Relaxed surfaces of HfNbNi6 (Pmm2)

Miller indices refer to the conventional cell with roughly a = 5.1 Å, b = 4.3 Å, c = 4.5 Å. A slab's termination, or an adsorbate's site, needn't be the most stable one. Unless it was free, the lattice is the bulk crystal's, which may come from another functional.

A (001) slab (2 Hf, 2 Nb and 12 Ni atoms), relaxed in RPBE with the first 8 atoms held:
16
Lattice="4.2593 0 0 0 5.2415 0 0 0 22.8812" pbc="T T F"
Ni 0 1.317 6.319
Ni 0 3.924 6.319
Ni 2.13 0 6.849
Nb 2.13 2.621 7.203
Hf 0 0 8.546
Ni 0 2.621 8.703
Ni 2.13 1.365 9.454
Ni 2.13 3.877 9.454
Ni 0 1.321 10.923
Ni 0 3.92 10.923
Ni 2.13 0 11.556
Nb 2.13 2.621 11.882
Hf 0 0 13.198
Ni 0 2.621 13.43
Ni 2.13 1.365 14.067
Ni 2.13 3.876 14.067

A (001) slab with H added as an adsorbate (1 H, 4 Hf, 4 Nb and 24 Ni atoms), relaxed in RPBE with the first 16 atoms held:
33
Lattice="4.2593 5.2415 0 -4.2593 5.2415 0 0 0 22.8812" pbc="T T F"
Ni 0 1.317 6.319
Ni 0 3.924 6.319
Ni 0 6.559 6.319
Ni 0 9.166 6.319
Ni -2.13 5.241 6.849
Ni 2.13 5.241 6.849
Nb -2.13 2.621 7.203
Nb 2.13 2.621 7.203
Hf 0 0 8.546
Hf 0 5.241 8.546
Ni 0 2.621 8.703
Ni 0 7.862 8.703
Ni -2.13 3.877 9.454
Ni 2.13 3.877 9.454
Ni -2.13 6.606 9.454
Ni 2.13 6.606 9.454
Ni 0.008 1.313 10.934
Ni -0.006 3.919 10.926
Ni -0.006 6.564 10.926
Ni 0.008 9.17 10.934
Ni -2.126 5.241 11.517
Ni 2.127 5.241 11.57
Nb 2.132 2.635 11.872
Nb 2.132 7.848 11.872
Hf -4.212 5.241 13.246
Hf -0.044 5.241 13.212
Ni -0.016 2.628 13.414
Ni -0.016 7.855 13.414
Ni 2.13 3.898 14.024
Ni 2.13 6.584 14.024
Ni -2.115 3.845 14.163
Ni -2.115 6.638 14.163
H -2.718 5.241 14.874

A (001) slab with H added as an adsorbate (1 H, 4 Hf, 4 Nb and 24 Ni atoms), relaxed in RPBE with the first 16 atoms held:
33
Lattice="4.2593 5.2415 0 -4.2593 5.2415 0 0 0 22.8812" pbc="T T F"
Ni 0 1.317 6.319
Ni 0 3.924 6.319
Ni 0 6.559 6.319
Ni 0 9.166 6.319
Ni -2.13 5.241 6.849
Ni 2.13 5.241 6.849
Nb -2.13 2.621 7.203
Nb 2.13 2.621 7.203
Hf 0 0 8.546
Hf 0 5.241 8.546
Ni 0 2.621 8.703
Ni 0 7.862 8.703
Ni -2.13 3.877 9.454
Ni 2.13 3.877 9.454
Ni -2.13 6.606 9.454
Ni 2.13 6.606 9.454
Ni -0.009 1.314 10.934
Ni 0.009 3.927 10.934
Ni 0.009 6.556 10.934
Ni -0.009 9.169 10.934
Ni 2.13 5.241 11.497
Ni -2.13 5.241 11.594
Nb -2.13 2.638 11.858
Nb -2.13 7.845 11.858
Hf 0.095 5.241 13.246
Hf 4.164 5.241 13.246
Ni 0 2.621 13.401
Ni 0 7.862 13.401
Ni -2.13 3.934 13.989
Ni -2.13 6.549 13.989
Ni 2.13 3.769 14.184
Ni 2.13 6.714 14.184
H 2.13 5.241 14.927

A (001) slab with H added as an adsorbate (1 H, 4 Hf, 4 Nb and 24 Ni atoms), relaxed in RPBE with the first 16 atoms held:
33
Lattice="4.2593 5.2415 0 -4.2593 5.2415 0 0 0 22.8812" pbc="T T F"
Ni -2.13 3.871 6.346
Ni 2.13 3.871 6.346
Ni -2.13 6.612 6.346
Ni 2.13 6.612 6.346
Ni 0 2.621 6.979
Ni 0 7.862 6.979
Hf 0 0 7.182
Hf 0 5.241 7.182
Nb -2.13 2.621 8.551
Nb 2.13 2.621 8.551
Ni -2.13 5.241 8.819
Ni 2.13 5.241 8.819
Ni 0 1.326 9.454
Ni 0 3.915 9.454
Ni 0 6.568 9.454
Ni 0 9.157 9.454
Ni -2.125 3.869 10.934
Ni 2.127 3.874 10.926
Ni -2.132 6.609 10.926
Ni 2.134 6.614 10.934
Ni 0.007 2.621 11.634
Ni -0.004 7.862 11.664
Hf 0 5.247 11.875
Hf 0 10.478 11.875
Nb -2.107 2.621 13.219
Nb 2.123 2.621 13.186
Ni 2.116 5.228 13.561
Ni -2.144 5.255 13.561
Ni 0.002 6.569 14.069
Ni 0.002 9.156 14.069
Ni 0.028 1.297 14.156
Ni 0.028 3.944 14.156
H -0.763 2.621 14.842

A (001) slab with H added as an adsorbate (1 H, 4 Hf, 4 Nb and 24 Ni atoms), relaxed in RPBE with the first 16 atoms held:
33
Lattice="4.2593 5.2415 0 -4.2593 5.2415 0 0 0 22.8812" pbc="T T F"
Ni -2.13 3.871 6.346
Ni 2.13 3.871 6.346
Ni -2.13 6.612 6.346
Ni 2.13 6.612 6.346
Ni 0 2.621 6.979
Ni 0 7.862 6.979
Hf 0 0 7.182
Hf 0 5.241 7.182
Nb -2.13 2.621 8.551
Nb 2.13 2.621 8.551
Ni -2.13 5.241 8.819
Ni 2.13 5.241 8.819
Ni 0 1.326 9.454
Ni 0 3.915 9.454
Ni 0 6.568 9.454
Ni 0 9.157 9.454
Ni 2.13 3.817 10.895
Ni 2.13 6.666 10.895
Ni -2.13 3.927 10.984
Ni -2.13 6.556 10.984
Ni 0 2.621 11.666
Ni 0 7.862 11.666
Hf 0.088 5.241 11.872
Hf 4.171 5.241 11.872
Nb 2.13 2.658 13.194
Nb 2.13 7.825 13.194
Ni -2.13 5.241 13.428
Ni 2.13 5.241 13.677
Ni 0 1.327 14.09
Ni 0 3.914 14.09
Ni 0 6.568 14.09
Ni 0 9.156 14.09
H -2.13 5.241 14.932

A (001) slab with S added as an adsorbate (4 Hf, 4 Nb, 24 Ni and 1 S atoms), relaxed in RPBE with the first 16 atoms held:
33
Lattice="4.2593 5.2415 0 -4.2593 5.2415 0 0 0 22.8812" pbc="T T F"
Ni -2.13 3.871 6.346
Ni 2.13 3.871 6.346
Ni -2.13 6.612 6.346
Ni 2.13 6.612 6.346
Ni 0 2.621 6.979
Ni 0 7.862 6.979
Hf 0 0 7.182
Hf 0 5.241 7.182
Nb -2.13 2.621 8.551
Nb 2.13 2.621 8.551
Ni -2.13 5.241 8.819
Ni 2.13 5.241 8.819
Ni 0 1.326 9.454
Ni 0 3.915 9.454
Ni 0 6.568 9.454
Ni 0 9.157 9.454
Ni 2.13 3.822 10.857
Ni 2.13 6.672 10.879
Ni -2.13 3.936 11.003
Ni -2.13 6.575 10.974
Ni 0.006 2.609 11.692
Ni -0.006 7.85 11.692
Hf 0.094 5.234 11.863
Hf 4.165 5.234 11.863
Nb 2.13 2.704 13.248
Nb 2.13 7.799 13.189
Ni -2.13 5.123 13.384
Ni 2.13 5.279 13.731
Ni 0.034 1.266 14.12
Ni 0.033 3.905 14.063
Ni -0.034 6.508 14.12
Ni -0.033 9.147 14.063
S -2.13 6.425 15.172

A (001) slab with S added as an adsorbate (4 Hf, 4 Nb, 24 Ni and 1 S atoms), relaxed in RPBE with the first 16 atoms held:
33
Lattice="4.2593 5.2415 0 -4.2593 5.2415 0 0 0 22.8812" pbc="T T F"
Ni 0 1.317 6.319
Ni 0 3.924 6.319
Ni 0 6.559 6.319
Ni 0 9.166 6.319
Ni -2.13 5.241 6.849
Ni 2.13 5.241 6.849
Nb -2.13 2.621 7.203
Nb 2.13 2.621 7.203
Hf 0 0 8.546
Hf 0 5.241 8.546
Ni 0 2.621 8.703
Ni 0 7.862 8.703
Ni -2.13 3.877 9.454
Ni 2.13 3.877 9.454
Ni -2.13 6.606 9.454
Ni 2.13 6.606 9.454
Ni 0 3.917 10.95
Ni -0.001 6.554 10.885
Ni 0 9.194 10.899
Ni 0.001 1.356 10.976
Ni -2.133 5.234 11.581
Ni 2.133 5.234 11.572
Nb -2.071 7.86 11.864
Nb 2.071 7.857 11.864
Hf 0.006 5.311 13.226
Hf -0.006 10.44 13.226
Ni 0 2.543 13.28
Ni -0.001 7.914 13.563
Ni -2.104 6.578 14.033
Ni 2.105 6.596 14.044
Ni -2.072 3.846 14.11
Ni 2.072 3.829 14.12
S -0.003 3.66 15.194
